Relaxed surfaces of AuAgGa2Te2Se2 (C2)

Miller indices refer to the conventional cell with roughly a = 8.7 Å, b = 11.6 Å, c = 6.0 Å, beta = 134.4°. A slab's termination, or an adsorbate's site, needn't be the most stable one. Unless it was free, the lattice is the bulk crystal's, which may come from another functional.

A (110) slab (3 Ag, 3 Au, 6 Ga, 6 Se and 6 Te atoms), relaxed in r2SCAN+rVV10 with the first 10 atoms held:
24
Lattice="6.0482 0 0 2.9962 6.5421 0 0 0 29.9434" pbc="T T F"
Au 5.992 2.842 11.812
Se 7.45 4.939 12.666
Ga 2.968 0.258 13.205
Te 4.388 2.338 13.881
Ga 2.94 4.431 14.483
Se 4.479 6.228 15.057
Ag 5.964 1.595 16.012
Te 7.541 3.783 16.561
Au 5.937 5.789 17.278
Se 4.398 1.344 18.131
Se 1.363 2.179 7.465
Te 7.416 6.133 8.034
Ga 6.326 3.885 8.619
Ga 3.008 1.528 9.066
Se 4.338 3.478 9.832
Ag 2.601 5.476 10.369
Te 1.54 0.813 11.116
Ga 2.949 3.217 18.645
Te 4.306 5.34 19.364
Ga 5.8 0.834 20.069
Se 1.277 2.774 20.391
Ag 6.368 5.199 21.136
Au 2.993 1.589 21.644
Te 5.036 0.312 22.502

A (110) slab (3 Ag, 3 Au, 6 Ga, 6 Se and 6 Te atoms), relaxed in r2SCAN+rVV10 with the first 10 atoms held:
24
Lattice="6.0482 0 0 2.9962 6.5421 0 0 0 29.8421" pbc="T T F"
Se 4.479 6.228 11.711
Ag 5.964 1.595 12.666
Te 7.541 3.783 13.215
Au 5.937 5.789 13.932
Se 4.398 1.344 14.785
Ga 2.912 3.205 15.325
Te 4.332 5.285 16.001
Ga 5.937 0.835 16.603
Se 1.427 2.633 17.176
Ag 5.909 4.542 18.131
Te 2.015 0.914 7.376
Ag 2.97 5.953 8.077
Au 6.236 2.168 8.788
Se 7.285 4.794 9.423
Ga 2.855 0.242 9.75
Te 4.321 2.285 10.564
Ga 2.938 4.463 11.131
Te 4.528 0.206 18.726
Au 2.216 2.046 19.515
Se 4.283 3.849 20.042
Ga 2.966 5.845 20.719
Ga 6.415 3.42 21.061
Te 1.411 1.167 21.858
Se 7.364 5.164 22.289

A (11-1) slab (3 Ag, 3 Au, 6 Ga, 6 Se and 6 Te atoms), relaxed in r2SCAN+rVV10 with the first 10 atoms held:
24
Lattice="6.2097 0 0 -3.0777 6.5042 0 0 0 29.7185" pbc="T T F"
Te -1.535 5.799 11.809
Au 3.078 3.798 12.555
Se 4.811 1.837 13.189
Ag 3.05 0.03 13.992
Te 1.481 4.32 14.625
Ga -0.054 2.276 15.171
Se 1.29 0.395 15.935
Ga 3.05 4.991 16.597
Te 4.62 2.987 17.164
Au 3.023 0.986 17.909
Se -0.979 4.445 7.655
Au 3.381 5.912 8.169
Ag 3.332 3.189 8.993
Te 4.512 0.676 9.24
Ga -0.057 5.042 9.766
Se 1.319 3.195 10.609
Ga -0.06 1.269 11.223
Se 1.675 5.503 18.523
Ag -0.131 3.798 19.374
Te 1.269 1.444 19.899
Ga 2.98 5.787 20.569
Ga 3.435 1.865 21.153
Se -1.806 4.018 21.38
Te 1.392 6.477 22.472

A (001) slab (3 Ag, 3 Au, 6 Ga, 6 Se and 6 Te atoms), relaxed in r2SCAN+rVV10 with the first 8 atoms held:
24
Lattice="7.219 0 0 -1.9678 6.9457 0 0 0 25.3253" pbc="T T F"
Se 1.638 4.357 11.513
Ag -0.754 3.228 11.62
Ga 1.747 6.795 11.62
Se 6.03 0.619 11.728
Te 2.43 0.653 13.742
Au 2.652 3.31 13.777
Te 5.148 4.248 13.812
Ga 5.173 6.862 13.777
Se 6.336 0.964 6.822
Se 1.58 4.062 7.51
Ag 2.358 6.652 7.892
Ga -0.502 2.939 8.013
Au 6.901 0.502 9.249
Te 5.172 4.46 9.416
Ga 2.752 3.478 9.519
Te 2.505 0.867 9.562
Se 6.026 0.837 15.728
Ga -0.893 3.269 15.943
Se 1.381 4.18 15.952
Ag 1.414 6.936 16.281
Ga 2.823 2.974 17.415
Au -1.545 6.701 17.422
Te 5.085 4.111 18.079
Te 2.437 0.843 18.707
